Relaxed surfaces of GeSc5Nb18S36 (P312)

Miller indices refer to the conventional cell with roughly a = 5.8 Å, c = 38.9 Å. A slab's termination, or an adsorbate's site, needn't be the most stable one. Unless it was free, the lattice is the bulk crystal's, which may come from another functional.

A (11-25) slab (4 Ge, 72 Nb, 144 S and 20 Sc atoms), relaxed in r2SCAN+rVV10 with the first 90 atoms held:
240
Lattice="10.0297 0 0 -5.0148 41.5313 0 0 0 25.629" pbc="T T F"
S 0.006 24.078 10.845
S 3.33 24.083 10.858
S 6.694 24.087 10.867
S 0.014 7.036 11.02
S 3.337 7.03 11.006
S 6.678 7.039 11.03
Nb -3.343 29.323 10.968
Nb 0 29.335 10.963
Nb 3.343 29.312 10.972
Sc 0 12.195 11.159
S 0.014 17.369 11.293
S 3.338 17.374 11.306
S 6.678 17.365 11.284
S 6.683 0.329 11.448
Nb -1.672 36.389 11.429
Nb 1.672 36.376 11.434
Nb 5.015 36.354 11.442
S 0.006 0.33 11.453
S 3.34 0.332 11.458
Sc -1.672 19.252 11.624
Nb 1.672 2.128 11.814
Nb 5.015 2.15 11.806
Nb 8.358 2.115 11.819
S -3.346 38.175 11.8
S 0.006 38.173 11.795
S 3.34 38.171 11.79
S 3.338 21.13 11.942
S 0.014 21.135 11.955
S 6.678 21.138 11.964
Sc 0 26.308 12.089
S -3.352 31.465 12.218
S 0.014 31.468 12.228
S 3.337 31.473 12.241
Nb 0 9.169 12.285
Nb 3.343 9.191 12.276
Nb 6.686 9.181 12.28
S 0.006 14.425 12.402
S 3.33 14.42 12.389
S 6.694 14.417 12.38
S 1.68 10.995 12.646
S 5.02 10.987 12.625
S 8.345 10.992 12.638
Sc -1.672 33.368 12.552
Nb 1.672 16.231 12.747
Nb 5.015 16.243 12.743
Nb -1.672 16.22 12.752
S -3.349 35.24 12.898
S 0.013 35.235 12.886
S 3.336 35.232 12.877
Ge 0 40.522 12.981
S 1.666 4.273 13.063
S 5.028 4.278 13.075
S 8.351 4.281 13.084
Nb 0 23.27 13.219
Nb 3.343 23.293 13.21
Nb 6.686 23.282 13.214
S -3.335 28.518 13.315
S 0.005 28.526 13.337
S 3.33 28.521 13.323
Sc 3.343 6.145 13.409
S -1.685 25.092 13.572
S 1.68 25.096 13.581
S 5.02 25.088 13.559
S 1.663 8.048 13.743
S 5.029 8.045 13.734
S 8.352 8.04 13.72
Nb -1.672 30.321 13.685
Nb 1.672 30.332 13.681
Nb 5.015 30.344 13.677
Sc 5.015 13.204 13.873
S -1.677 18.383 14.02
S 1.663 18.374 13.998
S 5.029 18.378 14.007
Nb -3.343 37.385 14.147
Nb 3.343 37.398 14.143
S 1.668 1.338 14.162
S 5.021 1.34 14.166
S 8.355 1.341 14.171
Nb 0 37.363 14.156
Sc 3.343 20.261 14.338
Nb 3.343 3.124 14.533
Nb 6.686 3.137 14.528
Nb 0 3.159 14.52
S -1.674 39.181 14.504
S 1.668 39.184 14.513
S 5.021 39.183 14.509
S -1.677 22.139 14.655
S 1.663 22.148 14.677
S 5.029 22.144 14.669
Sc 5.015 27.318 14.802
S 0.017 28.325 6.686
S 5.2 35.266 6.855
S -1.466 34.828 6.987
S 2.919 33.312 7.448
S 8.318 2.436 7.735
S 1.738 2.542 7.722
S 4.977 2.469 7.741
S 3.315 26.629 7.795
S 6.694 26.722 7.79
Ge -0.02 38.787 7.802
S 1.68 6.397 7.944
S 4.958 6.535 7.91
Nb -0.024 21.408 8.036
Nb 3.283 21.395 8.011
Nb 6.76 21.398 8.019
S 5.024 23.131 8.036
S -1.661 23.197 8.096
S 1.64 23.177 8.094
Sc 3.362 4.413 8.185
S 8.36 6.362 8.177
Nb 1.595 28.222 8.424
Nb -1.555 28.272 8.44
Nb 4.951 28.271 8.498
S -3.412 41.05 8.507
S -1.67 16.33 8.596
S 1.694 16.345 8.563
S 5.023 16.478 8.592
S 0.012 40.95 8.619
S 3.42 40.967 8.603
Nb 3.488 35.348 8.684
Nb -3.344 35.457 8.651
Nb -0.144 35.36 8.792
S 1.636 37.126 8.943
Nb -0.03 1.295 9.047
Sc 3.319 18.166 8.954
Nb 3.336 1.243 9.115
Nb 6.727 1.24 9.099
S 5.023 20.078 9.143
S 5.048 37.223 9.141
S -1.66 37.285 9.107
S 5.056 13.606 9.241
S -1.667 20.044 9.2
S 1.64 20.075 9.22
Sc 5.034 25.348 9.271
S -1.684 30.414 9.433
S 1.653 30.396 9.417
S 5.028 30.475 9.47
Nb 1.647 7.988 9.571
Nb 5.025 8.044 9.588
Nb 8.371 8.112 9.636
Sc 3.257 32.38 9.625
S 3.244 9.849 9.704
S 6.728 9.925 9.739
S 1.652 13.411 9.67
S 8.377 13.378 9.725
S 0.042 9.919 9.816
Nb -0.026 15.225 10.026
Nb 3.35 15.239 10.014
Nb 6.756 15.281 9.995
Ge 5.07 39.9 9.96
S 5.07 34.218 10.143
Sc 4.937 11.436 10.216
S -1.736 34.172 10.16
S 1.64 34.278 10.164
S 0.032 3.327 10.421
S 3.337 3.329 10.446
S 6.664 3.298 10.403
Sc 8.353 5.159 10.363
Nb -1.68 22.279 10.446
Nb 1.681 22.276 10.459
Nb 5.009 22.266 10.461
S 1.679 27.447 10.664
S -1.679 27.452 10.658
S 5.015 27.486 10.733
S 1.663 32.529 14.829
S 5.067 32.563 14.761
Nb 1.666 10.186 14.998
Nb 5.005 10.172 15.022
Nb 8.371 10.202 14.975
S -1.638 32.587 14.951
S -1.66 15.413 15.124
S 1.661 15.418 15.111
S 5.018 15.434 15.111
S 0.007 12.031 15.239
S 6.691 12.05 15.307
S 3.333 12.057 15.317
Sc 3.377 34.389 15.382
Nb -0.005 17.249 15.507
Nb 3.331 17.231 15.516
Nb 6.704 17.228 15.5
Ge -0.005 0.248 15.59
S -1.71 36.148 15.587
S 1.651 36.183 15.625
Sc 0.024 28.098 15.746
S 5.036 36.283 15.723
S 0.041 5.353 15.847
S 3.349 5.366 15.813
S 6.644 5.37 15.8
Nb -1.675 24.275 15.945
Nb 4.98 24.289 15.936
Sc 8.363 7.174 16.021
Nb 1.731 24.237 15.965
S 5.035 29.621 16.118
S 3.352 26.146 16.234
S -1.75 29.641 16.21
S 1.797 29.66 16.188
Nb -3.399 31.471 16.241
Nb 3.425 31.515 16.238
S 6.654 26.1 16.295
Nb 0.038 31.397 16.286
S 0.007 9.036 16.513
S 3.321 9.096 16.543
S 6.704 9.079 16.553
Sc 0.023 14.169 16.715
S 6.657 19.433 16.728
S 0.026 25.919 16.706
Nb -1.533 38.245 16.711
Nb 1.527 38.278 16.724
Nb 4.951 38.462 16.732
S 0.009 19.441 16.828
S 3.352 19.47 16.758
S 3.35 2.213 16.91
S 6.673 2.258 16.928
S 0.009 2.349 16.969
Nb 1.765 4.027 17.01
Nb 4.99 3.995 16.965
Nb 8.301 4.066 16.989
Sc -1.701 21.346 17.008
Sc -1.53 34.076 17.127
S -0.001 23.046 17.371
S 3.336 23.193 17.369
S 6.7 23.166 17.398
Nb -0.066 11.247 17.474
Nb 3.447 11.24 17.537
Nb 6.641 11.27 17.544
S 3.386 33.361 17.621
S -3.256 39.458 17.831
S 3.193 39.606 17.794
S 3.357 16.317 17.869
S 6.657 16.337 17.869
S 0.012 16.393 17.94
Nb 1.753 18.12 17.945
Nb 4.995 18.107 17.922
Nb -1.737 18.124 17.952
S -3.446 33.013 18.003
S 1.677 12.792 18.197
S 8.327 12.887 18.177
S 0.141 32.688 18.174
S -0.016 37.541 18.374
S 5.047 11.144 19.274

A (10-10) slab (3 Ge, 54 Nb, 108 S and 15 Sc atoms), relaxed in r2SCAN+rVV10 with the first 60 atoms held:
180
Lattice="5.7906 0 0 0 38.9265 0 0 0 28.2957" pbc="T T F"
Ge 0 0 12.479
S 1.93 1.788 12.473
Nb 0 3.37 12.479
S 1.931 4.922 12.466
S 3.862 8.224 12.465
Nb 0 9.782 12.479
S 3.848 11.368 12.474
Sc 0 13.011 12.479
S 1.943 14.668 12.474
Nb 0 16.253 12.479
S 1.929 17.813 12.465
S 3.862 21.113 12.465
Nb 0 22.674 12.479
S 3.848 24.258 12.474
Sc 0 25.915 12.479
S 1.943 27.558 12.474
Nb 0 29.144 12.479
S 1.929 30.703 12.465
S 3.859 34.004 12.466
Nb 0 35.556 12.479
S 3.861 37.138 12.473
S 4.831 1.788 14.154
Nb 2.895 3.333 14.151
S 4.836 4.922 14.158
Sc 2.895 6.556 14.151
S 0.952 8.224 14.157
Nb 2.895 9.806 14.151
S 0.967 11.368 14.164
S 4.824 14.668 14.164
Nb 2.895 16.228 14.151
S 4.838 17.813 14.156
Sc 2.895 19.463 14.151
S 0.952 21.113 14.156
Nb 2.895 22.698 14.151
S 0.967 24.258 14.164
S 4.823 27.558 14.164
Nb 2.895 29.12 14.151
S 4.839 30.703 14.157
Sc 2.895 32.371 14.151
S 0.955 34.004 14.158
Nb 2.895 35.593 14.151
S 0.96 37.138 14.154
S 1.925 1.788 15.825
Nb 0 3.347 15.822
S 1.919 4.922 15.828
S 3.872 8.224 15.831
Nb 0 9.795 15.822
S 3.871 11.368 15.814
S 1.919 14.668 15.814
Nb 0 16.241 15.822
S 1.919 17.813 15.831
S 3.871 21.113 15.831
Nb 0 22.686 15.822
S 3.871 24.258 15.814
S 1.92 27.558 15.814
Nb 0 29.131 15.822
S 1.919 30.703 15.831
S 3.872 34.004 15.828
Nb 0 35.579 15.822
S 3.865 37.138 15.825
S 1.14 11.359 7.223
S 4.669 14.634 7.238
S 1.122 24.293 7.238
S 4.651 27.567 7.223
S 4.85 1.69 7.421
S 4.84 4.852 7.391
S 1.014 8.18 7.383
S 4.797 17.821 7.372
S 0.993 21.106 7.372
S 4.776 30.747 7.383
S 0.95 34.075 7.391
S 0.941 37.237 7.421
Ge 2.895 0 7.621
Nb 3.057 3.238 7.74
Nb 2.852 9.735 7.731
Nb 2.959 16.259 7.728
Nb 2.831 22.667 7.728
Nb 2.939 29.192 7.731
Nb 2.734 35.688 7.74
Sc 2.892 13.004 7.806
Sc 2.898 25.923 7.806
Sc 0.04 6.506 8.998
Sc 0 19.463 8.99
Sc 5.75 32.421 8.998
Nb 0.063 3.274 9.121
S 1.966 4.897 9.149
Nb 0.025 9.751 9.08
Nb 5.784 16.256 9.078
Nb 0.006 22.671 9.078
Nb 5.765 29.176 9.08
S 3.825 34.03 9.149
Nb 5.727 35.652 9.121
S 1.927 1.626 9.223
S 3.904 8.134 9.215
S 3.999 11.357 9.183
S 1.813 14.654 9.2
S 1.913 17.867 9.205
S 3.877 21.059 9.205
S 3.978 24.273 9.2
S 1.791 27.569 9.183
S 1.887 30.792 9.215
S 3.863 37.301 9.223
S 4.843 1.769 10.822
Nb 2.913 3.326 10.802
S 4.85 4.893 10.784
S 0.976 8.216 10.809
Nb 2.923 9.775 10.801
S 0.986 11.342 10.775
S 4.813 14.682 10.78
Nb 2.878 16.248 10.807
S 4.828 17.805 10.8
S 0.962 21.122 10.8
Nb 2.913 22.678 10.807
S 0.978 24.244 10.78
S 4.804 27.585 10.775
Nb 2.867 29.151 10.801
S 4.815 30.71 10.809
S 0.94 34.034 10.784
Nb 2.878 35.601 10.802
S 0.948 37.157 10.822
Ge 2.895 0 17.416
S 4.83 1.776 17.46
Nb 2.902 3.368 17.499
S 4.838 4.927 17.478
S 0.953 8.228 17.494
Nb 2.897 9.788 17.499
S 0.947 11.372 17.49
Sc 2.896 13.017 17.476
S 4.843 14.664 17.49
Nb 2.892 16.247 17.499
S 4.837 17.807 17.494
S 0.954 21.12 17.494
Nb 2.899 22.679 17.499
S 0.948 24.263 17.49
Sc 2.895 25.91 17.476
S 4.844 27.555 17.49
Nb 2.893 29.139 17.499
S 4.838 30.698 17.494
S 0.953 34 17.478
Nb 2.888 35.559 17.499
S 0.961 37.15 17.46
S 1.877 1.74 19.148
S 3.913 37.187 19.148
Nb 5.751 3.317 19.169
S 1.915 4.902 19.19
S 3.866 8.23 19.168
Nb 0.015 9.818 19.213
S 3.911 11.4 19.16
S 1.878 14.634 19.158
Nb 5.777 16.216 19.214
S 1.924 17.805 19.168
S 3.866 21.121 19.168
Nb 0.014 22.71 19.214
S 3.912 24.292 19.158
S 1.879 27.527 19.16
Nb 5.776 29.108 19.213
S 1.924 30.697 19.168
S 3.876 34.025 19.19
Nb 0.04 35.61 19.169
Sc 5.79 6.568 19.282
Sc 0 19.463 19.285
Sc 0.001 32.358 19.282
Nb 3.155 3.209 20.572
Nb 2.64 9.88 20.586
Nb 3.146 16.155 20.586
Nb 2.645 22.772 20.586
Nb 3.151 29.047 20.586
Nb 2.635 35.717 20.572
S 4.805 1.68 20.885
S 4.813 4.945 20.903
S 0.96 8.177 20.924
S 0.999 11.429 20.905
S 4.792 14.608 20.905
S 4.826 17.857 20.924
S 0.965 21.069 20.924
S 0.999 24.318 20.905
S 4.792 27.497 20.905
S 4.831 30.749 20.924
S 0.978 33.981 20.903
S 0.986 37.246 20.885

A (10-12) slab (3 Ge, 54 Nb, 108 S and 15 Sc atoms), relaxed in r2SCAN+rVV10 with the first 74 atoms held:
180
Lattice="5.7906 0 0 0 40.1979 0 0 0 29.5173" pbc="T T F"
Sc 0 29.679 11.897
Ge 2.895 36.444 11.914
S 4.824 11.281 12.349
S 3.862 17.946 12.312
S 4.815 24.604 12.306
S 3.85 31.259 12.311
S 3.872 4.625 12.355
S 4.825 38.177 12.354
Nb 0 6.149 12.739
Nb 2.895 12.795 12.725
Nb 0 19.454 12.714
Nb 2.895 26.125 12.707
Nb 0 32.799 12.701
Nb 2.895 39.708 12.754
S 4.827 1.016 13.129
S 3.871 7.674 13.123
S 4.838 14.329 13.126
S 3.848 20.99 13.105
S 4.814 27.644 13.107
S 3.855 34.295 13.089
Sc 2.895 15.928 13.532
Sc 0 22.593 13.523
S 1.919 10.87 13.947
S 0.952 17.524 13.949
S 1.943 24.186 13.929
S 0.977 30.842 13.928
S 0.967 4.213 13.952
S 1.935 37.758 13.981
Nb 0 12.39 14.347
Nb 2.895 19.061 14.339
Nb 0 25.72 14.329
Nb 2.895 32.369 14.316
Nb 2.895 5.719 14.354
Nb 0 39.255 14.364
S 0.952 7.256 14.745
S 1.919 13.911 14.747
S 0.967 20.568 14.742
S 1.929 27.233 14.704
S 0.97 33.878 14.708
S 1.941 0.594 14.767
Sc 0 2.178 15.168
Sc 2.895 8.846 15.16
S 3.859 30.429 15.529
S 3.847 3.791 15.59
S 4.838 10.452 15.568
S 3.871 17.107 15.571
S 4.823 23.764 15.565
S 4.82 37.341 15.6
Nb 2.895 25.28 15.942
Nb 0 31.929 15.929
Nb 0 5.326 15.979
Nb 2.895 11.985 15.969
Nb 0 18.632 15.955
Nb 2.895 38.851 15.986
S 4.824 13.5 16.345
S 3.871 20.157 16.34
S 4.839 26.811 16.342
S 3.861 33.463 16.318
S 4.814 0.177 16.384
S 3.863 6.834 16.382
Sc 2.895 28.427 16.753
Ge 0 35.193 16.77
S 0.977 3.374 17.211
S 1.929 10.03 17.205
S 0.967 16.695 17.168
S 1.92 23.352 17.162
S 0.955 30.007 17.167
S 1.93 36.926 17.21
Nb 2.895 4.898 17.595
Nb 0 11.544 17.581
Nb 2.895 18.203 17.571
Nb 0 24.873 17.563
Nb 2.895 31.548 17.557
Nb 0 38.457 17.611
S 0.664 34.156 7.246
S 1.003 19.037 7.381
S 1.947 25.724 7.37
S 1.927 39.299 7.426
S 2.026 15.317 7.726
S 0.71 8.774 8.002
S 1.072 22.113 7.984
Nb 0.301 0.504 8.141
Nb 2.857 20.482 8.097
Nb 0.233 27.3 8.121
S 1.87 28.893 8.126
S 1.902 2.33 8.233
Nb 0.157 13.979 8.189
Nb 2.767 33.891 8.243
Nb 2.667 7.466 8.341
Sc 0.344 17.07 8.765
Sc 2.69 23.814 8.771
S 3.88 5.481 8.986
S 4.651 12.108 9.016
S 3.917 32.016 8.98
S 3.971 18.574 9.118
S 4.763 25.358 9.076
S 4.772 38.955 9.131
Nb 0.014 20.226 9.404
Nb 2.871 26.956 9.406
Nb 2.863 0.298 9.499
Nb 2.785 13.719 9.54
Nb 0.083 33.583 9.511
Nb 5.752 7.071 9.622
S 3.975 21.82 9.811
S 4.76 28.482 9.847
S 3.949 35.22 9.758
S 4.791 1.842 9.868
S 4.768 15.22 9.892
S 3.795 8.65 10.007
Sc 2.833 3.456 10.247
Sc 0.05 10.119 10.174
S 0.938 5.07 10.709
S 1.913 11.728 10.685
S 1.901 25.018 10.744
S 0.985 31.65 10.651
S 1.024 18.356 10.755
S 1.916 38.583 10.756
Nb 2.872 6.623 11.138
Nb 5.751 13.263 11.11
Nb 2.963 19.865 11.058
Nb 5.751 26.525 11.073
Nb 2.919 33.174 11.056
Nb 5.782 40.106 11.124
S 0.991 21.381 11.434
S 0.97 34.734 11.449
S 1.925 1.429 11.541
S 1.895 14.779 11.515
S 1.929 28.052 11.462
S 0.933 8.147 11.599
S 0.948 6.408 18.006
S 1.963 13.059 17.99
S 0.932 19.727 17.964
S 1.921 26.378 17.958
S 0.979 33.044 17.981
S 1.948 39.963 18.002
Sc 0.033 14.651 18.469
Sc 2.797 21.351 18.473
S 4.779 22.916 18.731
S 3.994 29.592 18.717
S 3.843 2.931 18.77
S 4.843 9.588 18.78
S 3.868 16.259 18.789
S 4.763 36.473 18.822
Nb 0.08 31.093 19.145
Nb 5.779 4.447 19.186
Nb 2.89 11.103 19.196
Nb 0.007 17.787 19.241
Nb 2.874 24.467 19.238
Nb 2.844 37.991 19.241
S 4.705 26.056 19.523
S 3.907 19.337 19.588
S 3.905 32.563 19.638
S 4.801 39.521 19.649
S 3.822 5.943 19.673
S 4.854 12.582 19.685
S 1.193 29.021 20.051
Sc 2.883 0.943 20.24
S 1.975 9.026 20.219
S 0.916 2.451 20.301
Sc 5.778 7.561 20.269
S 0.963 15.763 20.471
S 1.889 22.541 20.508
Nb 0.066 24.141 20.538
S 1.892 35.947 20.474
Nb 2.639 17.494 20.579
Nb 0.264 37.546 20.567
Nb 2.733 3.942 20.726
Nb 0.251 10.604 20.732
Nb 2.999 30.487 20.762
S 0.875 5.452 21.311
S 2.014 12.069 21.266
S 0.987 18.905 21.288
Sc 5.664 27.549 21.275
S 1.926 39.11 21.341
S 1.646 25.685 21.434
S 1.03 31.867 21.368
Ge 2.903 33.131 21.727
S 3.708 2.441 22.139
S 5.021 9.105 22.139
S 3.997 29.063 22.328

A (2-1-13) slab (4 Ge, 72 Nb, 144 S and 20 Sc atoms), relaxed in r2SCAN+rVV10 with the first 99 atoms held:
240
Lattice="10.0297 0 0 5.0148 39.8838 0 0 0 26.233" pbc="T T F"
S 3.33 12.635 11.129
S 6.694 12.637 11.119
S 10.035 12.632 11.142
S 5.02 25.843 11.124
S 8.345 25.847 11.11
S 11.71 25.848 11.101
S 6.683 39.318 11.146
S 10.036 39.317 11.151
S 13.37 39.316 11.156
S 3.337 5.927 11.598
S 6.678 5.922 11.622
S 10.044 5.924 11.612
S 5.029 19.135 11.593
S 8.353 19.138 11.58
S 11.693 19.133 11.603
S 6.681 32.345 11.585
S 10.042 32.348 11.573
S 13.366 32.35 11.563
Sc 5.015 10.807 11.711
Sc 10.03 24.032 11.696
Ge 5.015 37.362 11.704
S 1.666 2.495 11.822
S 5.028 2.492 11.835
S 8.351 2.49 11.844
S 3.338 15.702 11.828
S 6.678 15.707 11.804
S 10.043 15.705 11.814
S 5.029 28.915 11.795
S 8.352 28.912 11.809
S 11.693 28.918 11.785
S 3.33 8.993 12.298
S 6.695 8.991 12.306
S 10.035 8.996 12.283
S 5.02 22.208 12.265
S 8.344 22.205 12.278
S 11.709 22.203 12.288
S 6.683 35.405 12.261
S 10.036 35.406 12.256
S 13.37 35.407 12.251
Nb 3.343 0.731 12.429
Nb 6.686 0.745 12.432
Nb 10.03 0.767 12.438
Nb 8.358 13.947 12.412
Nb 5.015 13.971 12.417
Nb 11.701 13.959 12.415
Nb 6.686 27.171 12.396
Nb 10.03 27.183 12.399
Nb 13.373 27.16 12.394
Sc 3.343 3.876 13.131
Sc 8.358 17.104 13.116
Sc 13.373 30.333 13.102
Nb 3.343 7.049 13.839
Nb 6.686 7.038 13.837
Nb 10.03 7.025 13.834
Nb 5.015 20.238 13.816
Nb 11.701 20.25 13.818
Nb 8.358 20.262 13.821
Nb 10.03 33.442 13.795
Nb 6.686 33.464 13.8
Nb 13.373 33.478 13.804
S 1.68 12.006 13.945
S 3.33 25.216 13.935
S 6.695 25.218 13.927
S 10.035 25.213 13.95
S 5.02 12.001 13.968
S 8.344 12.004 13.955
S 5.021 38.687 13.977
S 8.355 38.685 13.982
S 11.698 38.688 13.972
S 1.663 5.291 14.448
S 5.029 5.294 14.438
S 8.352 5.297 14.424
S 3.338 18.507 14.405
S 6.678 18.502 14.428
S 10.043 18.504 14.419
S 5.028 31.717 14.398
S 8.351 31.719 14.389
S 11.696 31.714 14.411
Sc 10.03 10.177 14.537
Sc 5.015 23.402 14.522
Ge 10.03 36.731 14.529
S 6.681 1.864 14.648
S 5.029 15.074 14.639
S 11.693 15.076 14.63
S 6.678 28.287 14.611
S 10.044 28.285 14.621
S 13.367 28.282 14.635
S 3.336 1.859 14.67
S 10.042 1.861 14.66
S 8.353 15.071 14.653
S 1.68 8.361 15.132
S 5.02 8.366 15.109
S 8.345 8.362 15.123
S 3.33 21.574 15.104
S 6.694 21.572 15.114
S 10.035 21.577 15.091
S 5.021 34.776 15.082
S 8.355 34.777 15.077
S 11.698 34.775 15.087
S 3.382 0.127 8.221
S 6.623 0.21 8.188
S 0.022 0.135 8.331
S 8.349 13.133 8.327
S 5.016 13.271 8.317
S 11.676 13.258 8.281
S 3.327 26.373 8.301
S 6.679 26.497 8.252
S 10.035 26.498 8.295
Nb 6.607 8.199 8.432
Nb 10.09 8.207 8.429
Nb 4.985 21.544 8.413
Nb 8.357 21.52 8.373
Nb 11.789 21.564 8.384
Nb 6.791 34.827 8.435
Nb 13.334 34.786 8.424
Nb 3.374 8.174 8.459
S 8.316 16.063 8.544
S 5.108 33.066 8.512
S 11.601 33.063 8.548
Nb 9.987 34.874 8.477
S 6.631 19.769 8.583
S 10.133 19.814 8.552
S 13.339 29.311 8.574
S 8.349 6.506 8.696
S 3.345 19.77 8.677
S 8.382 33.037 8.654
S 1.697 6.446 8.755
S 5.013 6.419 8.764
Sc 5.051 24.761 8.847
Ge 10.06 38.488 8.781
Sc 10.053 11.512 8.935
S 11.71 16.308 8.942
S 6.701 29.53 8.931
S 3.31 3.101 8.996
S 6.714 3.13 8.969
S 5.004 16.35 9.001
S 10.025 29.575 8.984
S 10.043 3.162 9.056
Sc 8.413 18.312 9.308
Sc 13.382 31.593 9.266
S 1.714 9.673 9.431
S 5.007 9.696 9.421
S 8.343 9.661 9.367
S 10.049 22.96 9.401
S 5.026 36.192 9.428
S 6.706 22.93 9.491
S 3.354 22.956 9.538
Nb 11.641 27.737 9.539
S 11.74 36.22 9.544
Nb 1.669 1.396 9.608
Nb 8.404 1.363 9.593
Nb 4.966 1.474 9.576
Nb 6.622 14.515 9.552
Nb 3.37 14.564 9.572
Nb 10.016 14.558 9.564
Nb 5.007 27.779 9.552
Nb 8.392 27.785 9.555
S 8.331 36.24 9.608
Sc 8.352 4.446 10.235
Sc 3.324 17.673 10.219
Sc 8.344 30.898 10.193
Nb 6.654 20.897 10.933
Nb 10.062 20.901 10.912
Nb 5.046 34.103 10.897
Nb 11.679 34.128 10.915
Nb 1.662 7.656 10.971
Nb 5.024 7.65 10.959
Nb 8.363 7.675 10.977
Nb 3.35 20.894 10.981
Nb 8.351 34.125 10.96
Nb 1.65 0.082 15.318
Nb 5.045 0.107 15.336
Nb 8.351 0.084 15.273
Nb 3.348 13.322 15.275
Nb 6.675 13.341 15.28
Nb 10.039 13.346 15.291
Nb 8.361 26.53 15.261
Nb 11.692 26.548 15.267
Nb 5.025 26.558 15.276
Sc 8.343 3.314 16.042
Sc 3.325 16.563 16.035
Sc 8.352 29.763 15.996
Nb 8.404 32.845 16.64
Nb 11.698 32.813 16.625
S 13.346 37.855 16.626
Nb 5.007 6.433 16.683
Nb 8.39 6.43 16.68
Nb 1.613 6.475 16.696
Nb 6.685 19.622 16.659
Nb 9.985 19.583 16.66
Nb 3.39 19.652 16.67
Nb 4.966 32.735 16.656
S 6.725 37.874 16.691
S 6.726 11.323 16.816
S 10.021 11.299 16.827
S 5.005 24.512 16.814
S 11.733 24.52 16.816
S 10.04 37.902 16.805
S 3.328 11.334 16.884
S 8.348 24.537 16.877
Sc 3.352 2.619 16.966
S 10.024 4.64 17.25
S 5.026 17.849 17.206
S 10.043 31.047 17.176
S 13.339 31.108 17.237
S 6.703 4.688 17.31
Sc 5.036 9.478 17.32
S 8.339 17.946 17.278
S 11.727 17.912 17.295
Sc 10.044 22.632 17.321
S 6.714 31.079 17.264
S 6.712 14.55 17.497
S 10.026 14.576 17.487
S 8.347 27.704 17.536
S 5.011 27.784 17.472
S 11.726 27.766 17.475
Ge 5.046 35.605 17.452
S 8.382 1.174 17.578
S 3.333 14.492 17.557
S 1.572 1.148 17.684
S 5.107 1.145 17.72
S 3.309 4.901 17.662
Nb 5.075 12.79 17.822
Nb 8.387 12.82 17.792
Nb 11.619 12.796 17.818
Nb 3.367 26.031 17.772
Nb 6.609 26.006 17.802
Nb 10.09 26.008 17.801
Nb 4.972 39.222 17.756
Nb 8.319 39.309 17.809
Nb 11.805 39.268 17.798
S 10.036 7.718 17.936
S 3.341 7.843 17.929
S 5.036 20.878 17.937
S 8.358 21.001 17.928
S 10.051 34.073 17.902
S 6.665 7.738 17.968
S 11.67 20.925 17.97
S 6.623 33.998 18.045
S 13.411 34.082 18.011
